Relaxed surfaces of La3BN4 (R-3c)

Miller indices refer to the conventional cell with roughly a = 7.3 Å, c = 16.0 Å. A slab's termination, or an adsorbate's site, needn't be the most stable one. Unless it was free, the lattice is the bulk crystal's, which may come from another functional.

A (11-20) slab (6 B, 18 La and 24 N atoms), relaxed in r2SCAN:
48
Lattice="6.7492 0 0 -1.0609 9.8559 0 0 0 25.9051" pbc="T T F"
N 3.109 2.464 7.914
La 4.078 0.253 8.045
La 2.141 4.675 8.045
La -0.796 7.392 8.615
N 3.579 6.546 8.796
N 1.579 8.238 8.796
N -0.037 5.031 9.199
N 5.195 9.753 9.199
B 3.109 2.464 9.364
B 2.579 7.392 9.49
La -0.265 2.464 9.913
N 3.69 1.292 10.135
N 2.529 3.636 10.135
La 4.259 5.459 10.917
La 0.898 9.325 10.917
N 2.579 7.392 11.009
La 0.848 5.416 11.455
N -0.796 7.392 11.549
La 4.31 9.368 11.455
N 0.526 1.449 12.065
N 5.693 3.479 12.065
La 3.109 2.464 12.247
B -0.265 2.464 12.834
N 3.375 0 12.953
N 2.844 4.928 12.953
B -0.796 7.392 13.071
La 2.579 7.392 13.658
N -0.004 6.377 13.84
N 5.162 8.407 13.84
N -0.265 2.464 14.356
La 1.378 0.488 14.451
La 4.84 4.44 14.451
N 3.109 2.464 14.896
La 4.79 0.531 14.988
La 1.429 4.397 14.988
N 3.159 6.22 15.77
N 1.999 8.564 15.77
La -0.796 7.392 15.992
B 3.109 2.464 16.415
B 2.579 7.392 16.542
N 0.494 0.103 16.706
N 5.725 4.825 16.706
N 4.11 1.618 17.109
N 2.109 3.31 17.109
La -0.265 2.464 17.29
La 3.547 5.181 17.86
La 1.611 9.603 17.86
N 2.579 7.392 17.991

A (11-20) slab (10 B, 30 La and 40 N atoms), relaxed in r2SCAN with the first 28 atoms held:
80
Lattice="6.7492 0 0 -1.0609 9.8559 0 0 0 33.1654" pbc="T T F"
N 0.012 6.372 13.704
La 2.579 7.392 13.684
N 5.145 8.412 13.704
La 1.294 0.496 14.402
La 4.925 4.432 14.402
N -0.265 2.464 14.455
La 4.669 0.496 15.133
N 3.109 2.464 15.08
La 1.55 4.432 15.133
N 3.387 6.372 15.831
N 1.771 8.412 15.831
La -0.796 7.392 15.852
N 0 0 16.583
B 3.109 2.464 16.583
N -0.53 4.928 16.583
B 2.579 7.392 16.583
N 3.917 1.444 17.334
La -0.265 2.464 17.314
N 2.301 3.484 17.334
La 4.138 5.424 18.032
La 1.02 9.36 18.032
N 2.579 7.392 18.085
N -0.796 7.392 18.71
La 0.764 5.424 18.763
La 4.394 9.36 18.763
N 0.543 1.444 19.462
La 3.109 2.464 19.482
N 5.676 3.484 19.462
N 3.109 2.464 7.962
La 4.085 0.262 8.071
La 2.133 4.666 8.071
La -0.796 7.392 8.693
N 3.568 6.536 8.826
N 1.59 8.248 8.826
N -0.037 4.983 9.218
N 5.195 9.8 9.218
B 3.109 2.464 9.411
B 2.579 7.392 9.519
La -0.265 2.464 9.95
N 3.696 1.3 10.183
N 2.523 3.628 10.183
La 4.264 5.456 10.937
La 0.894 9.328 10.937
N 2.579 7.392 11.04
N -0.796 7.392 11.422
La 0.871 5.404 11.474
La 4.287 9.38 11.474
N 0.541 1.466 12.137
N 5.677 3.462 12.137
La 3.109 2.464 12.284
B -0.265 2.464 12.917
N 3.323 0.002 13.006
N 2.896 4.926 13.006
B -0.796 7.392 12.951
B -0.265 2.464 20.214
N 2.793 4.93 20.16
B -0.796 7.392 20.248
N 2.365 9.854 20.16
La 2.579 7.392 20.882
N 0.011 6.394 21.029
N 5.147 8.39 21.029
La 1.402 0.476 21.691
N -0.265 2.464 21.744
La 4.817 4.452 21.691
N 3.109 2.464 22.125
La 4.795 0.528 22.228
La 1.424 4.4 22.228
N 3.165 6.227 22.982
N 1.992 8.556 22.982
La -0.796 7.392 23.215
B 3.109 2.464 23.646
B 2.579 7.392 23.754
N 0.494 0.055 23.948
N 5.725 4.873 23.948
N 4.099 1.608 24.339
N 2.12 3.32 24.339
La -0.265 2.464 24.472
La 3.555 5.19 25.094
La 1.603 9.594 25.094
N 2.579 7.392 25.204
